Relaxed structures from a DFT study of ZnEt2 adsorbed on a free monolayer of WSe2

They can include metastable forms and reference structures, such as a clean host or a free molecule. Learned potentials proposed many of the starting structures, and made any amorphous part.

A slab (C4H10Se32W16Zn), relaxed in r2SCAN+rVV10 with the first atom held:
63
Lattice="13.1999 0 0 -6.5999 11.4314 0 0 0 27" pbc="T T F"
Se 1.65 0.953 5
Se 4.95 0.953 5.001
Se 8.249 0.954 5.001
Se 11.549 0.953 5.001
Se 0.001 3.811 5
Se 3.298 3.811 5.001
Se 6.599 3.811 5.001
Se 9.899 3.811 5
Se -1.649 6.67 4.999
Se 1.649 6.67 5.007
Se 4.946 6.67 5.001
Se 8.248 6.668 4.997
Se -3.3 9.529 4.999
Se -0.001 9.526 5.002
Se 3.299 9.525 5.003
Se 6.599 9.528 4.999
W 0 1.905 6.665
W 3.299 1.905 6.665
W 6.599 1.907 6.666
W 9.9 1.907 6.666
W -1.651 4.763 6.663
W 1.649 4.762 6.667
W 4.949 4.764 6.665
W 8.249 4.764 6.665
W -3.302 7.622 6.66
W -0.003 7.623 6.669
W 3.3 7.623 6.671
W 6.6 7.622 6.662
W -4.95 10.479 6.665
W -1.651 10.48 6.665
W 1.649 10.481 6.665
W 4.95 10.48 6.665
Se 1.649 0.952 8.33
Se 4.949 0.953 8.33
Se 8.249 0.955 8.33
Se 11.55 0.954 8.33
Se -0.002 3.809 8.329
Se 3.3 3.808 8.329
Se 6.599 3.813 8.331
Se 9.9 3.813 8.331
Se -1.658 6.668 8.324
Se 1.648 6.668 8.336
Se 4.956 6.669 8.327
Se 8.249 6.67 8.328
Se -3.301 9.525 8.329
Se 0 9.53 8.331
Se 3.299 9.531 8.331
Se 6.599 9.526 8.33
H -0.778 7.903 10.837
H 3.882 7.885 10.819
H -0.685 5.339 10.981
H 3.775 5.326 10.96
Zn 1.554 7.401 11.627
C -0.378 7.382 11.714
C 3.486 7.368 11.701
H -2.081 6.002 11.818
C -0.986 5.978 11.816
C 4.083 5.959 11.797
H 5.179 5.974 11.795
H -0.688 7.985 12.576
H 3.809 7.969 12.559
H 3.77 5.448 12.711
H -0.674 5.468 12.731

A slab (C4H10Se32W16Zn), relaxed in r2SCAN+rVV10 with the first atom held:
63
Lattice="13.1999 0 0 -6.5999 11.4314 0 0 0 27" pbc="T T F"
Se 1.65 0.953 5
Se 4.95 0.956 5.001
Se 8.25 0.953 5.004
Se 11.55 0.953 5.004
Se 0 3.812 5.003
Se 3.3 3.812 5.003
Se 6.6 3.813 5.004
Se 9.9 3.813 5.004
Se -1.65 6.67 5.004
Se 1.652 6.671 5.006
Se 4.947 6.671 5.006
Se 8.249 6.67 5.005
Se -3.3 9.525 5
Se 0.002 9.527 5.002
Se 3.3 9.528 5.011
Se 6.597 9.527 5.003
W 0.001 1.907 6.667
W 3.3 1.906 6.666
W 6.599 1.907 6.667
W 9.9 1.908 6.667
W -1.65 4.765 6.669
W 1.65 4.764 6.668
W 4.949 4.764 6.668
W 8.249 4.765 6.669
W -3.3 7.623 6.668
W 0 7.622 6.669
W 3.3 7.622 6.675
W 6.599 7.622 6.669
W -4.949 10.48 6.664
W -1.652 10.481 6.663
W 1.647 10.482 6.671
W 4.952 10.481 6.672
Se 1.65 0.952 8.331
Se 4.949 0.952 8.331
Se 8.249 0.958 8.332
Se 11.55 0.958 8.332
Se 0.001 3.811 8.332
Se 3.3 3.81 8.332
Se 6.599 3.812 8.333
Se 9.9 3.813 8.333
Se -1.65 6.671 8.334
Se 1.649 6.666 8.335
Se 4.95 6.666 8.335
Se 8.249 6.671 8.335
Se -3.3 9.529 8.331
Se -0.008 9.529 8.328
Se 3.299 9.532 8.34
Se 6.607 9.528 8.33
H 0.921 8.268 10.852
H 5.601 8.263 10.857
H 5.433 10.82 10.949
H 1.099 10.828 10.96
Zn 3.26 8.732 11.655
C 1.328 8.787 11.727
C 5.192 8.786 11.728
H -0.326 10.23 11.799
C 0.77 10.213 11.804
C 5.753 10.212 11.8
H 6.848 10.226 11.806
H 0.993 8.207 12.594
H 5.525 8.209 12.599
H 1.095 10.727 12.712
H 5.42 10.733 12.701

A slab (C4H10Se32W16Zn), relaxed in r2SCAN+rVV10 with the first atom held:
63
Lattice="13.1999 0 0 -6.5999 11.4314 0 0 0 27" pbc="T T F"
Se 1.65 0.953 5
Se 4.95 0.955 4.997
Se 8.249 0.955 4.998
Se 11.55 0.956 4.997
Se -0.001 3.811 4.999
Se 3.299 3.813 4.994
Se 6.602 3.812 4.995
Se 9.9 3.814 4.998
Se -1.65 6.67 5
Se 1.649 6.671 4.998
Se 4.949 6.673 4.994
Se 8.251 6.671 4.997
Se -3.3 9.528 5
Se 0 9.528 5
Se 3.299 9.529 4.998
Se 6.6 9.53 4.996
W -0.001 1.907 6.663
W 3.302 1.909 6.661
W 6.6 1.908 6.662
W 9.899 1.909 6.661
W -1.651 4.765 6.664
W 1.65 4.766 6.661
W 4.951 4.767 6.656
W 8.25 4.766 6.662
W -3.3 7.622 6.664
W 0 7.623 6.664
W 3.3 7.623 6.662
W 6.599 7.623 6.659
W -4.951 10.479 6.665
W -1.65 10.482 6.663
W 1.65 10.481 6.663
W 4.949 10.482 6.661
Se 1.654 0.956 8.327
Se 4.95 0.957 8.329
Se 8.249 0.956 8.327
Se 11.546 0.956 8.326
Se 0 3.811 8.328
Se 3.304 3.817 8.319
Se 6.598 3.814 8.325
Se 9.898 3.813 8.328
Se -1.65 6.67 8.329
Se 1.651 6.67 8.329
Se 4.95 6.67 8.325
Se 8.248 6.672 8.328
Se -3.299 9.528 8.328
Se 0 9.529 8.329
Se 3.301 9.528 8.327
Se 6.595 9.525 8.324
H 1.622 4.341 10.842
H 6.228 11.269 10.841
H 3.516 2.611 11
H -4.928 9.726 10.99
Zn 1.493 1.301 11.686
C -6.333 11.237 11.731
C 2.778 2.743 11.8
C 2.197 4.16 11.755
H 2.979 4.926 11.794
H 6.872 9.043 11.805
C -5.623 9.881 11.821
H 1.521 4.347 12.593
H 6.188 11.36 12.582
H 3.336 2.604 12.734
H -5.038 9.791 12.74
